Relaxed point defects in Dy2O3 (P-3m1)

Each is one defect in a periodic cell, named by the atoms that it adds and removes. Nearby atoms may have rearranged, and its site needn't be the most stable one. Unless it was free, the lattice is the bulk crystal's, which may come from another functional.

One interstitial Fe atom (Dy28FeO42, charge +2), loosely relaxed in r2SCAN:
71
Lattice="1.8281 -9.4989 0 -7.3122 -6.3326 -5.8077 9.1403 -3.1663 -5.8077" pbc="T T T"
Dy 3.639 -16.785 -10.369
Dy 3.721 -10.61 -10.377
Dy 1.83 -13.649 -10.15
O 0.035 -14.786 -9.558
O 1.824 -11.401 -9.551
O 0.184 -8.56 -9.558
O 3.456 -8.562 -9.583
O 3.636 -14.79 -9.54
Fe 1.828 -9.499 -8.713
O 1.85 -13.707 -7.884
O 5.45 -13.711 -7.865
O 7.258 -10.553 -7.85
O 3.473 -10.438 -7.867
O 1.833 -7.597 -7.875
O -1.781 -7.383 -7.888
O 5.446 -7.408 -7.892
O -1.799 -13.687 -7.835
O 0.201 -10.436 -7.843
Dy 0.014 -14.764 -7.25
Dy 3.655 -14.848 -7.273
Dy -1.735 -11.563 -7.266
Dy 5.397 -11.581 -7.259
Dy -3.604 -8.454 -7.308
Dy 5.436 -5.285 -7.312
Dy 7.298 -8.447 -7.245
Dy 1.845 -11.711 -7.056
Dy -0.062 -8.389 -7.046
Dy 3.726 -8.403 -7.039
O -3.682 -12.69 -5.783
O 7.336 -12.665 -5.808
O 0.027 -12.639 -5.833
O 3.675 -12.635 -5.832
O -5.509 -9.512 -5.791
O -1.816 -9.495 -5.821
O 5.46 -9.499 -5.807
O 9.123 -9.529 -5.785
O -3.665 -6.338 -5.794
O 0.027 -6.319 -5.825
O 3.645 -6.328 -5.832
O 7.323 -6.338 -5.784
O 1.846 -9.473 -5.633
Dy 7.243 -4.263 -4.577
Dy -3.668 -10.566 -4.366
Dy 7.401 -10.583 -4.357
Dy 3.672 -4.218 -4.371
Dy -1.92 -13.768 -4.35
Dy 0.005 -10.565 -4.33
Dy 3.678 -10.545 -4.319
Dy -1.879 -7.377 -4.308
Dy 1.832 -7.395 -4.312
Dy 5.533 -7.38 -4.304
Dy -0.015 -4.254 -4.325
O -1.856 -11.644 -3.78
O 1.843 -11.634 -3.76
O 5.54 -11.61 -3.765
O -0.035 -8.428 -3.759
O -1.868 -5.266 -3.76
O 1.844 -5.253 -3.756
O -3.7 -8.449 -3.728
O 3.693 -8.419 -3.735
O 5.522 -5.258 -3.724
O -0.036 -10.579 -2.072
O -0.015 -4.245 -2.052
O 3.693 -10.57 -2.049
O 1.815 -7.362 -2.048
O 3.697 -4.232 -2.049
Dy -0.02 -8.452 -1.489
Dy 3.651 -8.432 -1.478
Dy 1.844 -5.243 -1.483
Dy -0.003 -2.102 -1.497
O 1.811 -9.525 -0.177

One interstitial Fe atom (Dy28FeO42, charge +4, atomic moments summing to 3.8 μB), loosely relaxed in r2SCAN:
71
Lattice="1.8281 -9.4989 0 -7.3122 -6.3326 -5.8077 9.1403 -3.1663 -5.8077" pbc="T T T"
Dy 3.631 -16.657 -10.897
Dy 3.605 -10.686 -10.459
Dy 1.833 -13.791 -10.164
O 3.21 -8.478 -9.798
O 0.441 -8.439 -9.725
O 3.681 -14.922 -9.587
O 1.823 -11.67 -9.604
O 0.007 -14.825 -9.507
O 5.312 -11.586 -9.479
Fe 1.848 -9.09 -8.693
O 0.461 -10.118 -7.958
O 3.264 -10.129 -7.956
O 1.877 -13.8 -7.882
O 7.214 -10.552 -7.859
O -1.68 -7.454 -7.855
O 5.27 -7.491 -7.865
O -1.795 -13.73 -7.789
O 5.464 -13.697 -7.836
O 1.848 -7.565 -7.56
Dy 3.684 -14.84 -7.285
Dy -3.574 -8.463 -7.316
Dy 5.43 -5.344 -7.294
Dy 0.039 -14.81 -7.237
Dy 1.837 -11.742 -7.196
Dy 5.369 -11.567 -7.237
Dy 7.223 -8.442 -7.24
Dy -1.825 -11.625 -7.148
Dy -0.092 -8.346 -6.665
Dy 3.734 -8.359 -6.595
O -3.562 -12.583 -5.862
O 0.075 -12.49 -5.944
O 3.634 -12.466 -5.935
O -5.479 -9.558 -5.851
O 7.413 -12.661 -5.767
O 5.463 -9.577 -5.801
O -1.853 -9.545 -5.782
O 8.986 -9.465 -5.806
O -3.741 -6.386 -5.796
O 7.211 -6.361 -5.814
O -0.049 -6.27 -5.734
O 3.757 -6.243 -5.719
O 1.809 -9.442 -5.508
Dy 7.337 -4.299 -4.589
Dy -0.077 -4.257 -4.355
Dy -2.053 -13.788 -4.279
Dy -3.666 -10.559 -4.327
Dy 0.009 -10.615 -4.311
Dy 3.658 -10.624 -4.305
Dy 7.417 -10.59 -4.326
Dy -1.999 -7.334 -4.256
Dy 3.784 -4.229 -4.349
Dy 1.793 -7.364 -4.17
Dy 5.59 -7.309 -4.213
O -1.867 -11.693 -3.766
O 5.566 -11.611 -3.769
O -0.099 -8.404 -3.791
O 3.7 -8.406 -3.789
O -1.969 -5.214 -3.776
O 1.847 -5.195 -3.799
O 1.826 -11.669 -3.741
O 5.646 -5.21 -3.589
O -0.065 -10.599 -2.092
O 3.694 -10.62 -2.073
O -0.084 -4.274 -2.089
O 3.714 -4.216 -2.095
O 1.797 -7.347 -1.867
Dy 1.834 -5.103 -1.579
Dy -0.127 -8.51 -1.522
Dy 3.709 -8.523 -1.526
Dy -0.035 -2.135 -1.521
O -0.03 -0.187 -0.198

One interstitial Fe atom (Dy28FeO42, charge +3, atomic moments summing to 4.8 μB), loosely relaxed in r2SCAN:
71
Lattice="1.8281 -9.4989 0 -7.3122 -6.3326 -5.8077 9.1403 -3.1663 -5.8077" pbc="T T T"
Dy 3.637 -16.713 -10.46
Dy 1.823 -13.653 -10.151
O 0.243 -8.61 -9.655
O 3.406 -8.602 -9.718
O 1.819 -11.402 -9.59
O 0.043 -14.792 -9.538
O 3.631 -14.788 -9.54
Fe 1.83 -9.498 -8.713
O 1.854 -13.708 -7.883
O 5.443 -13.704 -7.886
O -1.712 -7.405 -7.905
O 5.387 -7.425 -7.916
O -1.794 -13.683 -7.805
O 7.232 -10.565 -7.826
O 3.415 -10.387 -7.769
O 1.84 -7.596 -7.834
O 0.25 -10.396 -7.709
Dy 3.662 -14.843 -7.272
Dy -1.717 -11.555 -7.258
Dy 5.361 -11.581 -7.26
Dy -3.554 -8.451 -7.343
Dy 5.409 -5.296 -7.35
Dy 0.02 -14.779 -7.242
Dy 7.266 -8.442 -7.243
Dy 1.848 -11.782 -6.966
Dy 3.747 -8.362 -6.875
Dy -0.069 -8.348 -6.881
O -3.69 -12.652 -5.796
O 0.035 -12.677 -5.82
O 7.331 -12.706 -5.832
O 3.688 -12.644 -5.838
O -5.507 -9.541 -5.823
O -1.85 -9.451 -5.793
O 5.468 -9.458 -5.783
O 9.109 -9.518 -5.778
O -3.632 -6.38 -5.824
O 7.297 -6.371 -5.807
O 0.024 -6.292 -5.793
O 3.672 -6.294 -5.808
O 1.852 -9.39 -5.585
Dy -5.413 -7.485 -4.736
Dy 7.223 -4.303 -4.738
Dy -1.939 -13.775 -4.358
Dy -3.675 -10.552 -4.374
Dy 7.437 -10.583 -4.356
Dy 3.703 -4.223 -4.373
Dy -0.001 -10.564 -4.321
Dy 3.698 -10.541 -4.305
Dy -1.929 -7.38 -4.273
Dy 1.827 -7.382 -4.261
Dy 5.561 -7.369 -4.265
Dy -0.031 -4.288 -4.309
O -1.862 -11.648 -3.811
O 1.85 -11.635 -3.801
O 5.566 -11.599 -3.79
O -0.056 -8.418 -3.76
O -3.771 -8.427 -3.711
O 3.703 -8.403 -3.724
O -1.899 -5.272 -3.746
O 1.86 -5.238 -3.749
O 5.581 -5.24 -3.7
O -0.046 -10.594 -2.084
O -0.032 -4.261 -2.06
O 3.728 -4.227 -2.063
O 3.713 -10.58 -2.048
O 1.808 -7.362 -2.007
Dy -0.041 -8.458 -1.503
Dy 3.658 -8.433 -1.487
Dy 1.859 -5.21 -1.5
Dy 0.002 -2.117 -1.547
O 1.804 -9.609 -0.224

One interstitial Fe atom (Dy54FeO81, atomic moments summing to 2 μB), relaxed in r2SCAN:
136
Lattice="10.9683 0 -5.8077 -5.4842 9.4989 -5.8077 5.4842 9.4989 5.8077" pbc="T T T"
O 5.485 7.43 -9.569
O 3.696 10.531 -9.567
O 7.274 10.533 -9.57
Fe 5.49 9.49 -8.72
O 3.691 8.462 -7.857
O 7.276 8.465 -7.859
O 5.485 11.577 -7.859
Dy 7.312 4.215 -7.259
Dy 1.856 7.405 -7.266
Dy 9.111 7.405 -7.267
Dy -0.004 10.559 -7.26
Dy 5.486 13.693 -7.266
Dy 9.147 13.723 -7.26
Dy 5.485 7.348 -7.14
Dy 3.627 10.572 -7.146
Dy 7.343 10.576 -7.143
O 5.497 3.169 -5.803
O 9.138 3.171 -5.825
O 0.004 6.344 -5.816
O 3.656 6.331 -5.79
O 7.317 6.329 -5.792
O 10.957 6.333 -5.815
O -1.82 9.5 -5.826
O 1.823 9.498 -5.792
O 9.14 9.5 -5.792
O -0.002 12.654 -5.803
O 3.656 12.668 -5.792
O 7.315 12.673 -5.791
O 10.96 12.674 -5.803
O 5.492 15.823 -5.817
O 9.137 15.826 -5.826
O 5.484 9.505 -5.64
Dy 10.969 2.156 -4.471
Dy -3.619 8.423 -4.48
Dy 9.105 17.919 -4.476
Dy 7.344 2.095 -4.351
Dy 1.833 5.287 -4.365
Dy 9.141 5.287 -4.359
Dy 0.007 8.44 -4.359
Dy 10.958 8.444 -4.366
Dy -1.857 11.592 -4.351
Dy 3.662 14.767 -4.365
Dy 7.307 14.773 -4.358
Dy 10.968 14.81 -4.351
Dy 5.493 5.254 -4.338
Dy 3.666 8.45 -4.319
Dy 7.303 8.452 -4.319
Dy 1.805 11.614 -4.339
Dy 5.483 11.599 -4.319
Dy 9.156 11.63 -4.338
O 5.499 1.057 -3.761
O -0.001 4.236 -3.77
O 3.654 4.22 -3.75
O 10.967 4.227 -3.758
O -1.826 7.389 -3.757
O 12.785 7.382 -3.77
O 10.972 10.554 -3.751
O -1.833 13.709 -3.761
O 1.827 13.724 -3.751
O 12.79 13.732 -3.76
O 3.669 16.882 -3.77
O 7.311 16.885 -3.757
O 7.325 4.211 -3.746
O 1.827 7.391 -3.738
O 5.485 7.364 -3.726
O 9.139 7.387 -3.738
O -0.015 10.551 -3.746
O 3.634 10.568 -3.723
O 7.334 10.569 -3.723
O 5.487 13.722 -3.738
O 9.145 13.737 -3.745
O 3.659 2.108 -2.071
O 7.315 2.109 -2.054
O -1.84 5.289 -2.064
O 1.831 5.279 -2.059
O 9.145 5.269 -2.05
O 12.795 5.263 -2.066
O 10.966 8.446 -2.059
O -1.831 11.611 -2.054
O 12.799 11.613 -2.071
O -0.004 14.777 -2.072
O 3.656 14.774 -2.059
O 10.971 14.777 -2.052
O 5.5 17.948 -2.065
O 5.486 5.265 -2.04
O -0.012 8.444 -2.05
O 3.655 8.443 -2.031
O 7.313 8.445 -2.031
O 1.816 11.616 -2.04
O 5.484 11.612 -2.031
O 9.152 11.618 -2.039
O 7.318 14.786 -2.049
Dy 1.817 1.051 -1.49
Dy -0.008 4.246 -1.472
Dy 12.781 7.37 -1.473
Dy 14.635 10.549 -1.489
Dy 0.001 16.9 -1.49
Dy 3.681 16.883 -1.473
Dy 3.653 4.212 -1.445
Dy 7.316 4.218 -1.444
Dy 1.812 7.388 -1.442
Dy 5.484 7.381 -1.432
Dy 9.149 7.377 -1.442
Dy -0.006 10.555 -1.444
Dy 3.649 10.559 -1.432
Dy 7.319 10.56 -1.431
Dy 10.979 10.557 -1.444
Dy 1.821 13.73 -1.445
Dy 5.491 13.735 -1.442
Dy 9.142 13.726 -1.442
O 1.828 3.169 -0.018
O 3.652 6.326 0
O 7.316 6.326 -0.001
O 1.819 9.501 -0.001
O 5.484 9.499 0
O 9.149 9.499 0
O 12.796 9.499 -0.018
O 3.652 12.673 0
O 7.318 12.672 -0.001
O 1.829 15.83 -0.019
Dy 1.828 5.274 1.44
Dy 5.478 5.264 1.44
Dy 3.65 8.441 1.43
Dy 7.319 8.44 1.431
Dy 10.973 8.445 1.441
Dy 1.82 11.623 1.441
Dy 5.485 11.618 1.431
Dy 9.157 11.611 1.441
Dy 3.653 14.779 1.441
O 5.485 7.387 2.03
O 3.655 10.556 2.03
O 7.314 10.556 2.03
O 3.634 8.431 3.722
O 7.336 8.432 3.723
O 5.484 11.637 3.722
O 5.484 9.498 5.635

One interstitial Fe atom (Dy54FeO81, charge +1, atomic moments summing to 2.9 μB), relaxed in r2SCAN:
136
Lattice="10.9683 0 -5.8077 -5.4842 9.4989 -5.8077 5.4842 9.4989 5.8077" pbc="T T T"
O 5.485 7.455 -9.562
O 3.72 10.516 -9.571
O 7.249 10.519 -9.57
Fe 5.484 9.499 -8.712
O 3.719 8.479 -7.854
O 7.248 8.482 -7.853
O 5.483 11.543 -7.862
Dy 7.315 4.205 -7.255
Dy 1.857 7.404 -7.266
Dy 9.111 7.404 -7.267
Dy -0.013 10.56 -7.256
Dy 5.484 13.691 -7.267
Dy 9.152 13.731 -7.257
Dy 5.485 7.289 -7.138
Dy 3.576 10.602 -7.134
Dy 7.392 10.606 -7.135
O 5.5 3.162 -5.798
O 9.153 3.169 -5.806
O 0.009 6.345 -5.816
O 3.672 6.329 -5.813
O 7.3 6.331 -5.81
O 10.951 6.337 -5.818
O -1.832 9.486 -5.807
O 1.833 9.511 -5.808
O 9.133 9.516 -5.812
O -0.008 12.653 -5.8
O 3.648 12.653 -5.813
O 7.318 12.656 -5.81
O 10.96 12.681 -5.797
O 5.491 15.815 -5.818
O 9.134 15.84 -5.806
O 5.482 9.511 -5.747
Dy 10.968 2.21 -4.478
Dy -3.577 8.396 -4.482
Dy 9.061 17.891 -4.481
Dy 1.833 5.281 -4.365
Dy 9.137 5.295 -4.361
Dy 0.013 8.437 -4.36
Dy 10.961 8.446 -4.366
Dy 3.658 14.768 -4.365
Dy 7.299 14.766 -4.359
Dy 7.341 2.095 -4.349
Dy 5.489 5.248 -4.332
Dy 3.666 8.45 -4.33
Dy 7.302 8.452 -4.33
Dy -1.857 11.594 -4.35
Dy 1.798 11.62 -4.331
Dy 5.482 11.597 -4.329
Dy 9.163 11.629 -4.33
Dy 10.968 14.805 -4.349
O 5.494 1.058 -3.757
O 0.003 4.231 -3.763
O 1.835 7.391 -3.752
O 9.132 7.395 -3.751
O 12.786 7.387 -3.765
O -1.83 13.712 -3.759
O 12.79 13.726 -3.757
O 3.665 16.879 -3.764
O 3.653 4.216 -3.749
O 7.326 4.213 -3.75
O 10.966 4.241 -3.744
O -1.815 7.381 -3.743
O 5.484 7.372 -3.747
O -0.016 10.547 -3.75
O 3.638 10.563 -3.742
O 7.327 10.565 -3.743
O 10.974 10.554 -3.748
O 1.826 13.726 -3.749
O 5.482 13.712 -3.749
O 9.14 13.736 -3.748
O 7.3 16.877 -3.743
O 3.649 2.107 -2.056
O 7.299 2.118 -2.066
O -1.841 5.286 -2.059
O 1.831 5.282 -2.058
O 9.146 5.273 -2.052
O 12.796 5.262 -2.06
O -0.01 8.441 -2.051
O 10.962 8.444 -2.058
O -1.816 11.62 -2.066
O 12.804 11.603 -2.056
O 0.001 14.784 -2.058
O 3.658 14.771 -2.057
O 10.97 14.756 -2.064
O 5.5 17.949 -2.059
O 5.481 5.268 -2.045
O 3.658 8.447 -2.044
O 7.307 8.445 -2.044
O 1.819 11.618 -2.043
O 5.485 11.606 -2.042
O 9.151 11.611 -2.043
O 7.313 14.785 -2.049
Dy 1.819 1.049 -1.477
Dy -0.006 4.251 -1.476
Dy 12.774 7.369 -1.477
Dy 14.634 10.546 -1.477
Dy 0.002 16.899 -1.478
Dy 3.685 16.877 -1.477
Dy 3.651 4.217 -1.442
Dy 7.312 4.231 -1.444
Dy 1.821 7.391 -1.445
Dy 5.481 7.384 -1.437
Dy 9.14 7.382 -1.445
Dy 0.006 10.55 -1.443
Dy 3.651 10.559 -1.436
Dy 7.316 10.555 -1.435
Dy 10.975 10.551 -1.441
Dy 1.826 13.728 -1.442
Dy 5.489 13.724 -1.444
Dy 9.131 13.715 -1.442
O 1.812 3.17 0.006
O 3.649 6.329 0.004
O 7.313 6.325 -0.005
O 1.82 9.503 -0.004
O 5.484 9.499 0.001
O 9.147 9.495 0.005
O 12.803 9.483 0.004
O 3.655 12.672 0.005
O 7.319 12.669 -0.004
O 1.836 15.843 0.005
Dy 1.837 5.283 1.442
Dy 5.48 5.273 1.444
Dy 3.652 8.443 1.437
Dy 7.317 8.439 1.437
Dy 10.962 8.447 1.443
Dy 1.828 11.615 1.445
Dy 5.487 11.613 1.438
Dy 9.147 11.606 1.446
Dy 3.656 14.767 1.444
O 5.483 7.392 2.043
O 3.661 10.554 2.045
O 7.31 10.551 2.045
O 3.641 8.433 3.743
O 7.33 8.434 3.742
O 5.484 11.626 3.747
O 5.487 9.486 5.747
